Relaxed structures: Fd-3m Y2Ti2O7(100) on Ia-3 Lu2O3(100)

2 cells of Y2Ti2O7(100) on 1 of Lu2O3(100), with [001] along [001]; the film is strained by +1.6% and +1.6% in the plane and −1.0% along its normal. The learned potential PET-MAD placed the film on the substrate, for up to three pairs of terminations. DFT then relaxed up to 6 Å on each side of the interface, with the rest of the substrate held and the rest of the film rigid, and the same atoms of each slab alone.

The interface (64 Lu, 208 O, 32 Ti and 32 Y atoms), relaxed in r2SCAN+rVV10:
336
Lattice="10.2395 0 0 0 10.2395 0 0 0 60.48" pbc="T T F"
O 6.517 3.846 7.491
O 8.832 6.405 7.488
Lu 7.676 5.127 8.631
Lu 5.659 2.553 8.724
Lu 9.704 7.688 8.727
Lu 2.559 0.004 9.117
O 3.798 1.747 9.512
O 1.325 8.504 9.512
O 6.686 1.093 9.801
O 9.054 3.707 9.784
O 6.299 6.54 9.781
O 8.674 9.147 9.799
O 1.27 1.055 10.291
O 6.228 3.75 10.33
O 9.127 6.491 10.328
O 3.849 9.192 10.292
Lu 7.818 2.479 11.024
Lu 7.538 7.766 11.021
Lu 5.226 0.359 11.133
Lu 10.132 9.886 11.133
Lu 2.593 2.447 11.218
Lu 9.99 4.841 11.249
Lu 5.369 5.402 11.249
Lu 2.527 7.798 11.218
O 9.189 1.201 12.215
O 3.978 3.891 12.169
O 1.143 6.353 12.168
O 6.17 9.043 12.215
O 3.575 1.12 12.498
O 1.203 3.571 12.465
O 3.92 6.671 12.464
O 1.545 9.122 12.498
O 6.389 1.565 12.645
O 8.62 3.979 12.579
O 6.742 6.266 12.577
O 8.974 8.679 12.644
Lu 7.679 0.001 13.427
Lu 2.561 5.123 13.356
Lu 4.814 2.562 13.736
Lu 9.9 2.554 13.744
Lu 0.304 7.681 13.736
Lu 5.458 7.688 13.743
Lu 2.559 0 14.09
Lu 7.678 5.121 14.131
O 1.23 1.562 14.879
O 6.349 3.558 14.879
O 9.01 6.682 14.879
O 3.89 8.678 14.879
O 8.678 1.11 14.999
O 3.558 4.01 14.999
O 1.562 6.229 14.999
O 6.682 9.13 14.999
O 4.01 1.23 15.331
O 9.13 3.89 15.331
O 6.229 6.349 15.331
O 1.11 9.01 15.331
Lu 0 0.339 16.329
Lu 2.56 2.56 16.329
Lu 7.68 2.56 16.329
Lu 5.12 4.78 16.329
Lu 0 5.459 16.329
Lu 2.56 7.68 16.329
Lu 7.68 7.68 16.329
Lu 5.12 9.9 16.329
O 6.229 1.23 17.327
O 1.11 3.89 17.327
O 4.01 6.349 17.327
O 9.13 9.01 17.327
O 1.562 1.11 17.659
O 6.682 4.01 17.659
O 8.678 6.229 17.659
O 3.558 9.13 17.659
O 9.01 1.562 17.779
O 3.89 3.558 17.779
O 1.23 6.682 17.779
O 6.349 8.678 17.779
Lu 7.68 0 18.549
Lu 2.56 5.12 18.549
Lu 0.339 2.56 18.889
Lu 5.459 2.56 18.889
Lu 4.78 7.68 18.889
Lu 9.9 7.68 18.889
Lu 2.56 0 19.228
Lu 7.68 5.12 19.228
O 3.89 1.562 19.998
O 9.01 3.558 19.998
O 6.349 6.682 19.998
O 1.23 8.678 19.998
O 6.682 1.11 20.118
O 1.562 4.01 20.118
O 3.558 6.229 20.118
O 8.678 9.13 20.118
O 1.11 1.23 20.451
O 6.229 3.89 20.451
O 9.13 6.349 20.451
O 4.01 9.01 20.451
Lu 5.12 0.339 21.449
Lu 2.56 2.56 21.449
Lu 7.68 2.56 21.449
Lu 0 4.78 21.449
Lu 5.12 5.459 21.449
Lu 2.56 7.68 21.449
Lu 7.68 7.68 21.449
Lu 0 9.9 21.449
O 9.13 1.23 22.446
O 4.01 3.89 22.446
O 1.11 6.349 22.446
O 6.229 9.01 22.446
O 3.558 1.11 22.779
O 8.678 4.01 22.779
O 6.682 6.229 22.779
O 1.562 9.13 22.779
O 6.349 1.562 22.899
O 1.23 3.558 22.899
O 3.89 6.682 22.899
O 9.01 8.678 22.899
Lu 2.557 5.121 23.619
Lu 7.674 10.228 23.626
Lu 4.757 2.543 24.013
Lu 9.932 2.559 23.991
Lu 0.351 7.687 24.029
Lu 5.434 7.688 24.04
Lu 7.682 5.15 24.412
Lu 2.589 10.216 24.36
O 8.699 1.089 25.148
O 1.273 1.556 25.086
O 6.289 3.623 25.228
O 3.475 3.968 25.174
O 1.621 6.245 25.185
O 3.888 8.663 25.17
O 6.67 9.155 25.244
O 9.046 6.674 25.323
O 1.104 9.011 25.541
O 4.065 1.198 25.564
O 9.094 3.881 25.55
O 6.257 6.383 25.621
Lu 7.676 2.389 26.374
Lu 0.069 0.358 26.535
Lu 4.86 4.83 26.467
Lu 0.241 5.368 26.479
Lu 7.655 7.886 26.549
Lu 2.636 2.459 26.687
Lu 2.469 7.748 26.728
Lu 5.083 9.906 26.686
O 6.447 1.102 27.504
O 1.112 3.764 27.543
O 8.982 9.236 27.479
O 3.946 6.365 27.567
O 9.046 1.77 27.824
O 1.522 1.074 27.899
O 3.923 3.652 27.895
O 1.193 6.505 27.933
O 3.619 9.07 27.964
O 6.411 8.574 28.16
Lu 7.867 0.2 28.712
Lu 2.532 5.029 28.844
Lu 0.434 2.323 29.078
Lu 4.665 7.709 29.093
O 1.585 3.662 30.241
O 9.123 1.148 30.409
O 3.568 6.151 30.402
O 5.34 7.971 31.062
Ti 4.179 6.691 32.1
Ti 9.275 1.278 32.243
Y 1.998 3.803 32.309
Y 6.88 8.619 32.443
O 0.489 2.169 32.925
O 8.977 9.816 32.888
O 8.008 2.229 33.042
O 3.931 4.932 32.981
O 2.88 7.52 32.982
O 2.355 0.048 33.317
O 0.627 5.06 33.331
O 7.477 5.076 33.35
O 5.757 10.117 33.35
O 5.524 7.193 33.419
O 3 2.699 33.972
O 8.106 7.73 34.042
Y 9.169 3.981 34.247
Y 3.989 9.165 34.27
Ti 1.777 1.243 34.443
Ti 6.877 6.257 34.507
Y 1.575 6.465 34.648
Y 6.648 1.318 34.681
Ti 4.157 4.055 34.651
Ti 9.252 9.11 34.678
O 0.322 0.181 35.309
O 5.52 5.189 35.462
O 5.104 2.655 35.612
O 0.037 7.83 35.623
O 0.824 2.759 35.734
O 2.927 4.902 35.676
O 8.025 9.988 35.678
O 2.95 0.555 35.779
O 8.069 2.694 35.756
O 8.158 5.598 35.798
O 2.975 7.845 35.762
O 6.042 7.761 35.87
O 5.501 0.153 36.331
O 0.457 5.339 36.367
Ti 4.25 1.399 37.045
Y 9.415 1.5 36.975
Ti 1.603 3.912 36.995
Y 6.854 3.978 37.033
Y 4.315 6.619 36.987
Ti 6.726 9.005 37.005
Y 1.734 9.096 37.041
Ti 9.359 6.497 37.058
O 2.966 2.707 37.808
O 8.086 7.827 37.808
O 3.437 0.146 38.256
O 7.614 0.149 38.259
O 0.407 0.151 38.26
O 5.525 2.242 38.26
O 0.412 3.18 38.263
O 2.494 5.269 38.259
O 5.527 5.27 38.26
O 8.557 5.266 38.256
O 0.405 7.362 38.26
O 5.532 8.3 38.263
O 8.087 2.711 38.711
O 2.968 7.83 38.711
Y 1.687 1.428 39.51
Ti 6.807 1.429 39.504
Y 4.247 3.987 39.506
Ti 9.369 3.989 39.507
Ti 1.688 6.548 39.504
Y 6.806 6.547 39.51
Ti 4.25 9.109 39.507
Y 9.367 9.107 39.506
O 5.526 0.151 40.301
O 0.406 5.271 40.301
O 8.089 0.623 40.752
O 2.966 2.711 40.755
O 5.995 2.705 40.757
O 10.174 2.714 40.757
O 8.085 4.8 40.753
O 2.969 5.743 40.752
O 0.875 7.825 40.757
O 5.054 7.833 40.757
O 8.086 7.83 40.755
O 2.965 9.92 40.753
O 0.406 0.149 41.208
O 5.526 5.269 41.208
Y 4.246 1.429 42.004
Ti 9.367 1.428 42.003
Y 1.687 3.992 42
Ti 6.808 3.985 42.001
Ti 4.247 6.548 42.003
Y 9.366 6.549 42.004
Ti 1.688 9.105 42.001
Y 6.807 9.112 42
O 8.086 2.707 42.798
O 2.966 7.827 42.798
O 2.494 0.149 43.249
O 8.557 0.146 43.246
O 3.437 5.266 43.246
O 7.614 5.269 43.249
O 5.527 0.151 43.25
O 0.405 2.242 43.251
O 5.532 3.18 43.253
O 0.407 5.27 43.25
O 5.525 7.362 43.251
O 0.412 8.3 43.253
O 2.968 2.711 43.701
O 8.087 7.83 43.701
Ti 1.688 1.429 44.494
Y 6.806 1.428 44.5
Ti 4.25 3.989 44.497
Y 9.367 3.987 44.496
Y 1.687 6.547 44.5
Ti 6.807 6.548 44.494
Y 4.247 9.107 44.496
Ti 9.369 9.109 44.497
O 0.406 0.151 45.291
O 5.526 5.271 45.291
O 2.969 0.623 45.743
O 0.875 2.705 45.748
O 5.054 2.714 45.747
O 8.086 2.711 45.745
O 2.965 4.8 45.743
O 8.089 5.743 45.743
O 2.966 7.83 45.745
O 5.995 7.825 45.748
O 10.174 7.833 45.747
O 8.085 9.92 45.743
O 5.526 0.149 46.198
O 0.406 5.269 46.198
Y 9.407 1.394 46.958
Ti 4.362 1.492 46.979
Ti 1.756 3.965 46.972
Y 6.771 3.967 47.041
Y 4.287 6.514 46.958
Ti 9.482 6.611 46.979
Y 1.651 9.087 47.041
Ti 6.876 9.085 46.972
O 2.958 2.713 47.66
O 8.078 7.832 47.66
O 5.677 2.149 48.05
O 0.558 7.269 48.05
O 7.783 0.153 48.233
O 2.663 5.272 48.233
O 0.449 0.221 48.295
O 5.569 5.34 48.295
O 3.393 0.266 48.414
O 8.513 5.386 48.414
O 0.532 3.217 48.5
O 5.652 8.336 48.5
O 8.212 2.822 48.563
O 3.093 7.942 48.563
Ti 7.077 1.469 49.389
Y 1.856 1.633 49.431
Ti 9.407 4.193 49.444
Ti 1.958 6.589 49.389
Y 6.975 6.753 49.431
Ti 4.287 9.313 49.444
Y 4.194 4.446 49.859
Y 9.314 9.566 49.859
O 5.612 0.266 50.06
O 0.493 5.386 50.06
O 6.032 2.916 50.397
O 0.912 8.035 50.397
O 8.182 1.004 50.69
O 3.062 6.124 50.69
O 3.289 2.602 50.776
O 8.409 7.722 50.776
O 0.828 0.335 51.089
O 5.948 5.454 51.089
O 8.623 4.402 51.193
O 3.504 9.522 51.193
Y 4.844 1.515 51.674
Ti 6.8 3.974 51.667
Y 9.964 6.634 51.674
Ti 1.68 9.094 51.667
O 6.004 2.984 52.92
O 0.884 8.104 52.92

The strained slab of Fd-3m Y2Ti2O7(100) alone (112 O, 32 Ti and 32 Y atoms), relaxed in r2SCAN+rVV10:
176
Lattice="10.2395 0 0 0 10.2395 0 0 0 35.84" pbc="T T F"
O 0.12 2.276 7.008
O 5.241 7.395 7.009
Y 1.593 3.405 8.24
Y 6.714 8.526 8.241
Ti 9.373 1.468 8.259
Ti 4.254 6.588 8.259
O 3.847 4.771 8.742
O 8.966 9.89 8.742
O 7.9 2.326 8.844
O 2.78 7.446 8.844
O 2.14 0.097 9.228
O 0.523 4.959 9.168
O 7.261 5.217 9.228
O 5.643 10.079 9.168
O 0.197 2.214 9.531
O 5.317 7.334 9.531
O 2.842 2.664 9.869
O 7.963 7.783 9.87
Y 8.92 4.063 10.075
Y 3.8 9.183 10.075
Ti 1.66 1.185 10.539
Y 6.614 1.278 10.502
Ti 4.053 3.978 10.482
Ti 6.779 6.305 10.539
Y 1.494 6.398 10.502
Ti 9.173 9.098 10.482
O 0.309 0.038 11.366
O 5.015 2.598 11.428
O 5.429 5.157 11.366
O 10.135 7.718 11.428
O 2.864 4.869 11.524
O 7.983 9.988 11.524
O 8.019 2.688 11.635
O 2.9 7.808 11.635
O 2.972 0.476 11.695
O 8.092 5.596 11.695
O 0.958 2.591 11.867
O 6.079 7.71 11.869
O 5.534 0.186 12.277
O 0.415 5.306 12.276
Y 9.398 1.49 12.885
Ti 1.63 3.9 12.95
Y 4.278 6.61 12.885
Ti 6.75 9.02 12.95
Ti 4.279 1.396 12.951
Y 6.862 3.981 12.977
Ti 9.398 6.516 12.95
Y 1.742 9.1 12.977
O 2.971 2.73 13.729
O 8.091 7.85 13.729
O 0.412 0.174 14.182
O 3.443 0.169 14.178
O 7.619 0.172 14.181
O 5.53 2.265 14.182
O 0.418 3.203 14.185
O 2.499 5.292 14.181
O 5.532 5.293 14.182
O 8.562 5.289 14.178
O 0.41 7.385 14.182
O 5.537 8.323 14.185
O 8.093 2.734 14.633
O 2.973 7.853 14.633
Y 1.692 1.451 15.431
Ti 6.813 1.452 15.426
Y 4.253 4.01 15.428
Ti 9.375 4.012 15.429
Ti 1.693 6.572 15.426
Y 6.812 6.571 15.431
Ti 4.255 9.132 15.429
Y 9.373 9.13 15.428
O 5.531 0.174 16.223
O 0.412 5.294 16.223
O 8.094 0.646 16.674
O 2.972 2.734 16.677
O 6 2.728 16.679
O 10.179 2.737 16.679
O 8.091 4.823 16.675
O 2.974 5.766 16.674
O 0.881 7.848 16.679
O 5.059 7.856 16.679
O 8.091 7.853 16.677
O 2.971 9.943 16.675
O 0.412 0.172 17.13
O 5.532 5.292 17.13
Y 4.251 1.453 17.926
Ti 9.372 1.451 17.924
Y 1.692 4.015 17.922
Ti 6.813 4.008 17.922
Ti 4.252 6.571 17.924
Y 9.371 6.572 17.926
Ti 1.693 9.128 17.922
Y 6.812 9.135 17.922
O 8.091 2.73 18.72
O 2.971 7.85 18.72
O 2.499 0.172 19.171
O 5.532 0.174 19.172
O 8.562 0.169 19.168
O 0.41 2.265 19.172
O 5.537 3.203 19.175
O 0.412 5.293 19.172
O 3.443 5.289 19.168
O 7.619 5.292 19.171
O 5.53 7.385 19.172
O 0.418 8.323 19.175
O 2.973 2.734 19.623
O 8.093 7.853 19.623
Ti 1.693 1.452 20.416
Y 6.812 1.451 20.422
Ti 4.255 4.012 20.419
Y 9.373 4.01 20.418
Y 1.692 6.571 20.422
Ti 6.813 6.572 20.416
Y 4.253 9.13 20.418
Ti 9.375 9.132 20.419
O 0.412 0.174 21.213
O 5.531 5.294 21.213
O 2.974 0.646 21.664
O 0.881 2.728 21.669
O 5.059 2.737 21.669
O 8.091 2.734 21.667
O 2.971 4.823 21.665
O 8.094 5.766 21.664
O 6 7.848 21.669
O 2.972 7.853 21.667
O 10.179 7.856 21.669
O 8.091 9.943 21.665
O 5.532 0.172 22.12
O 0.412 5.292 22.12
Y 9.412 1.417 22.88
Ti 4.367 1.515 22.901
Ti 1.761 3.989 22.894
Y 4.292 6.537 22.88
Ti 9.487 6.634 22.901
Ti 6.881 9.108 22.894
Y 6.776 3.99 22.963
Y 1.656 9.11 22.963
O 2.964 2.736 23.582
O 8.083 7.856 23.582
O 5.683 2.172 23.972
O 0.563 7.292 23.972
O 0.455 0.244 24.217
O 7.788 0.176 24.155
O 2.668 5.295 24.155
O 5.575 5.363 24.217
O 3.398 0.289 24.335
O 8.518 5.409 24.335
O 0.538 3.24 24.422
O 5.658 8.36 24.422
O 8.218 2.846 24.485
O 3.098 7.965 24.485
Ti 7.083 1.492 25.311
Ti 1.963 6.612 25.311
Y 1.861 1.656 25.352
Ti 9.413 4.216 25.366
Y 6.981 6.776 25.352
Ti 4.293 9.336 25.366
Y 4.2 4.469 25.781
Y 9.32 9.589 25.781
O 5.618 0.289 25.981
O 0.498 5.409 25.981
O 6.037 2.939 26.319
O 0.918 8.058 26.319
O 8.187 1.027 26.612
O 3.068 6.147 26.612
O 3.295 2.625 26.698
O 8.414 7.745 26.698
O 0.834 0.358 27.011
O 5.954 5.477 27.011
O 8.629 4.425 27.115
O 3.509 9.545 27.115
Y 4.85 1.538 27.596
Ti 6.806 3.998 27.589
Y 9.969 6.657 27.596
Ti 1.686 9.117 27.589
O 6.009 3.007 28.841
O 0.89 8.127 28.841

The interface (64 Lu, 208 O, 32 Ti and 32 Y atoms), relaxed in r2SCAN+rVV10:
336
Lattice="10.2395 0 0 0 10.2395 0 0 0 60.48" pbc="T T F"
O 6.517 3.846 7.554
O 8.832 6.405 7.551
Lu 7.676 5.127 8.694
Lu 5.659 2.553 8.787
Lu 9.704 7.688 8.79
Lu 2.559 0.004 9.18
O 3.798 1.747 9.575
O 1.325 8.504 9.575
O 9.054 3.707 9.847
O 6.299 6.54 9.845
O 6.686 1.093 9.864
O 8.674 9.147 9.862
O 1.27 1.055 10.354
O 6.228 3.75 10.393
O 9.127 6.491 10.391
O 3.849 9.192 10.355
Lu 7.818 2.479 11.087
Lu 7.538 7.766 11.084
Lu 5.226 0.359 11.196
Lu 10.132 9.886 11.196
Lu 2.593 2.447 11.281
Lu 9.99 4.841 11.312
Lu 5.369 5.402 11.312
Lu 2.527 7.798 11.281
O 3.978 3.891 12.232
O 1.143 6.353 12.231
O 9.189 1.201 12.278
O 6.17 9.043 12.278
O 1.203 3.571 12.528
O 3.92 6.671 12.527
O 3.575 1.12 12.561
O 8.62 3.979 12.642
O 6.742 6.266 12.64
O 1.545 9.122 12.561
O 6.389 1.565 12.708
O 8.974 8.679 12.707
Lu 2.561 5.123 13.419
Lu 7.679 0.001 13.49
Lu 4.814 2.562 13.799
Lu 9.9 2.554 13.807
Lu 0.304 7.681 13.799
Lu 5.458 7.688 13.806
Lu 2.559 0 14.153
Lu 7.678 5.121 14.194
O 1.23 1.562 14.942
O 6.349 3.558 14.942
O 9.01 6.682 14.942
O 3.89 8.678 14.942
O 8.678 1.11 15.062
O 3.558 4.01 15.062
O 1.562 6.229 15.062
O 6.682 9.13 15.062
O 4.01 1.23 15.394
O 9.13 3.89 15.394
O 6.229 6.349 15.394
O 1.11 9.01 15.394
Lu 0 0.339 16.392
Lu 2.56 2.56 16.392
Lu 7.68 2.56 16.392
Lu 5.12 4.78 16.392
Lu 0 5.459 16.392
Lu 2.56 7.68 16.392
Lu 7.68 7.68 16.392
Lu 5.12 9.9 16.392
O 6.229 1.23 17.39
O 1.11 3.89 17.39
O 4.01 6.349 17.39
O 9.13 9.01 17.39
O 1.562 1.11 17.722
O 6.682 4.01 17.722
O 8.678 6.229 17.722
O 3.558 9.13 17.722
O 9.01 1.562 17.842
O 3.89 3.558 17.842
O 1.23 6.682 17.842
O 6.349 8.678 17.842
Lu 7.68 0 18.612
Lu 2.56 5.12 18.612
Lu 0.339 2.56 18.952
Lu 5.459 2.56 18.952
Lu 4.78 7.68 18.952
Lu 9.9 7.68 18.952
Lu 2.56 0 19.291
Lu 7.68 5.12 19.291
O 3.89 1.562 20.061
O 9.01 3.558 20.061
O 6.349 6.682 20.061
O 1.23 8.678 20.061
O 6.682 1.11 20.181
O 1.562 4.01 20.181
O 3.558 6.229 20.181
O 8.678 9.13 20.181
O 1.11 1.23 20.514
O 6.229 3.89 20.514
O 9.13 6.349 20.514
O 4.01 9.01 20.514
Lu 5.12 0.339 21.512
Lu 2.56 2.56 21.512
Lu 7.68 2.56 21.512
Lu 0 4.78 21.512
Lu 5.12 5.459 21.512
Lu 2.56 7.68 21.512
Lu 7.68 7.68 21.512
Lu 0 9.9 21.512
O 9.13 1.23 22.509
O 4.01 3.89 22.509
O 1.11 6.349 22.509
O 6.229 9.01 22.509
O 3.558 1.11 22.842
O 8.678 4.01 22.842
O 6.682 6.229 22.842
O 1.562 9.13 22.842
O 6.349 1.562 22.962
O 1.23 3.558 22.962
O 3.89 6.682 22.962
O 9.01 8.678 22.962
Lu 7.684 0.007 23.692
Lu 2.564 5.119 23.682
Lu 4.775 2.56 24.085
Lu 9.925 2.557 24.095
Lu 0.352 7.69 24.069
Lu 5.432 7.679 24.067
Lu 2.553 0.016 24.412
Lu 7.675 5.104 24.486
O 3.865 8.685 25.142
O 1.242 1.571 25.192
O 3.506 3.998 25.249
O 1.634 6.269 25.226
O 6.676 9.144 25.228
O 8.687 1.096 25.304
O 9.056 6.633 25.311
O 6.311 3.574 25.385
O 4.037 1.236 25.588
O 6.255 6.359 25.647
O 1.062 9.035 25.601
O 9.098 3.861 25.684
Lu 0.26 5.408 26.534
Lu 7.671 7.858 26.494
Lu 7.689 2.372 26.597
Lu 4.863 4.854 26.574
Lu 5.08 9.916 26.607
Lu 0.057 0.322 26.68
Lu 2.465 7.768 26.722
Lu 2.667 2.494 26.773
O 8.945 9.171 27.547
O 6.379 1.059 27.563
O 1.201 3.862 27.586
O 3.96 6.441 27.614
O 1.186 6.588 27.946
O 3.569 9.198 27.889
O 1.487 1.172 27.959
O 3.89 3.738 28.033
O 6.336 8.549 27.963
O 8.915 1.703 28.264
Lu 7.611 10.133 28.801
Lu 2.511 5.198 29.008
Lu 4.605 7.897 29.048
Lu 0.423 2.523 29.065
O 0.782 4.376 30.25
O 3.308 6.807 30.273
O 5.917 8.457 30.68
O 7.978 10.188 31.004
O 0.672 1.974 31.129
O 3.109 4.22 31.265
Ti 1.471 3.668 31.781
Ti 6.808 9.094 32.003
Y 9.137 1.429 32.158
Y 3.556 6.204 32.208
O 6.221 0.363 33.045
O 9.859 3.514 33.033
O 1.578 5.331 33.06
O 7.847 7.917 33.061
O 5.169 8.037 33.244
O 2.443 2.505 33.303
O 10.143 0.062 33.433
O 5.11 5.082 33.379
O 7.965 2.122 34.072
O 2.763 7.383 34.092
Y 6.531 6.407 34.217
Y 4.018 3.515 34.39
Y 1.525 1.009 34.506
Y 9.27 8.735 34.584
Ti 6.632 0.932 34.672
Ti 9.2 3.454 34.663
Ti 1.554 6.018 34.693
Ti 4.171 8.482 34.678
O 0.199 4.811 35.491
O 5.331 9.87 35.518
O 5.663 2.287 35.558
O 7.799 4.449 35.566
O 0.556 7.41 35.613
O 2.728 9.564 35.606
O 7.933 0.001 35.705
O 10.138 2.195 35.715
O 2.839 5.123 35.685
O 4.991 7.265 35.763
O 7.894 7.351 35.757
O 2.826 2.24 35.87
O 5.3 4.753 36.427
O 0.216 9.901 36.382
Ti 6.574 3.596 36.933
Y 9.137 6.048 36.949
Y 4.067 0.948 36.984
Y 1.526 3.482 36.993
Y 6.667 8.605 37.013
Ti 1.485 8.684 36.965
Ti 9.173 0.959 37.065
Ti 4.064 6.036 37.092
O 7.908 2.208 37.785
O 2.788 7.328 37.785
O 0.23 1.736 38.236
O 5.347 2.68 38.233
O 0.232 4.769 38.237
O 3.261 4.774 38.24
O 7.443 4.767 38.238
O 5.35 6.856 38.236
O 0.227 7.8 38.233
O 2.323 9.887 38.238
O 5.351 9.889 38.237
O 8.381 9.894 38.24
O 2.791 2.21 38.688
O 7.911 7.33 38.688
Ti 1.51 0.93 39.481
Y 6.628 0.929 39.487
Ti 4.07 3.492 39.484
Y 9.188 3.49 39.483
Y 1.509 6.049 39.487
Ti 6.629 6.05 39.481
Y 4.068 8.61 39.483
Ti 9.19 8.612 39.484
O 5.352 4.768 40.278
O 0.232 9.888 40.278
O 2.786 0.118 40.734
O 0.704 2.212 40.73
O 4.881 2.208 40.73
O 7.911 2.209 40.732
O 2.795 4.296 40.734
O 7.906 5.237 40.734
O 2.792 7.329 40.732
O 5.824 7.331 40.73
O 10.001 7.328 40.73
O 7.914 9.416 40.734
O 0.23 4.769 41.185
O 5.35 9.888 41.185
Ti 4.066 0.931 41.978
Y 9.193 0.929 41.977
Ti 1.509 3.489 41.98
Y 6.63 3.489 41.981
Y 4.073 6.049 41.977
Ti 9.186 6.05 41.978
Y 1.51 8.608 41.981
Ti 6.629 8.609 41.98
O 2.788 2.208 42.775
O 7.908 7.328 42.775
O 5.35 1.736 43.226
O 0.227 2.68 43.224
O 2.323 4.767 43.228
O 5.351 4.769 43.227
O 8.381 4.774 43.23
O 0.23 6.856 43.226
O 5.347 7.8 43.224
O 0.232 9.889 43.227
O 3.261 9.894 43.23
O 7.443 9.887 43.228
O 7.911 2.21 43.678
O 2.791 7.33 43.678
Y 1.509 0.929 44.477
Ti 6.629 0.93 44.471
Y 4.068 3.49 44.474
Ti 9.19 3.492 44.474
Ti 1.51 6.05 44.471
Y 6.628 6.049 44.477
Ti 4.07 8.612 44.474
Y 9.188 8.61 44.474
O 0.232 4.768 45.268
O 5.352 9.888 45.268
O 7.906 0.118 45.725
O 2.792 2.209 45.722
O 5.824 2.212 45.72
O 10.001 2.208 45.72
O 7.914 4.296 45.724
O 2.786 5.237 45.725
O 0.704 7.331 45.72
O 4.881 7.328 45.72
O 7.911 7.329 45.722
O 2.795 9.416 45.724
O 5.35 4.769 46.175
O 0.23 9.888 46.175
Ti 6.603 3.516 46.822
Ti 1.484 8.636 46.822
Y 4.089 0.914 46.927
Y 9.209 6.034 46.927
Ti 9.106 1.008 47.072
Y 1.512 3.478 47.053
Ti 3.986 6.127 47.072
Y 6.632 8.598 47.053
O 7.892 2.226 47.636
O 2.773 7.346 47.636
O 5.401 2.626 48.163
O 7.497 4.719 48.164
O 0.201 4.8 48.161
O 0.281 7.746 48.163
O 2.377 9.839 48.164
O 5.321 9.92 48.161
O 0.154 1.842 48.424
O 3.16 4.85 48.427
O 5.273 6.962 48.424
O 8.28 9.969 48.427
O 2.764 2.24 48.556
O 7.883 7.36 48.556
Ti 1.606 0.756 49.332
Ti 4.247 3.399 49.335
Ti 6.726 5.876 49.332
Ti 9.367 8.518 49.335
Y 6.548 0.997 49.514
Y 9.122 3.572 49.513
Y 1.428 6.117 49.514
Y 4.002 8.691 49.513
O 5.392 4.729 50.166
O 0.272 9.849 50.166
O 2.777 0.393 50.613
O 4.61 2.225 50.613
O 7.897 5.513 50.613
O 9.73 7.344 50.613
O 7.695 2.425 50.654
O 2.575 7.545 50.654
O 0.316 4.683 50.885
O 5.436 9.803 50.885
Ti 4.358 0.641 52.005
Y 6.559 3.561 52.002
Ti 9.478 5.761 52.005
Y 1.439 8.681 52.002
O 5.431 1.8 52.898
O 8.315 4.682 52.894
O 0.312 6.919 52.898
O 3.195 9.802 52.894
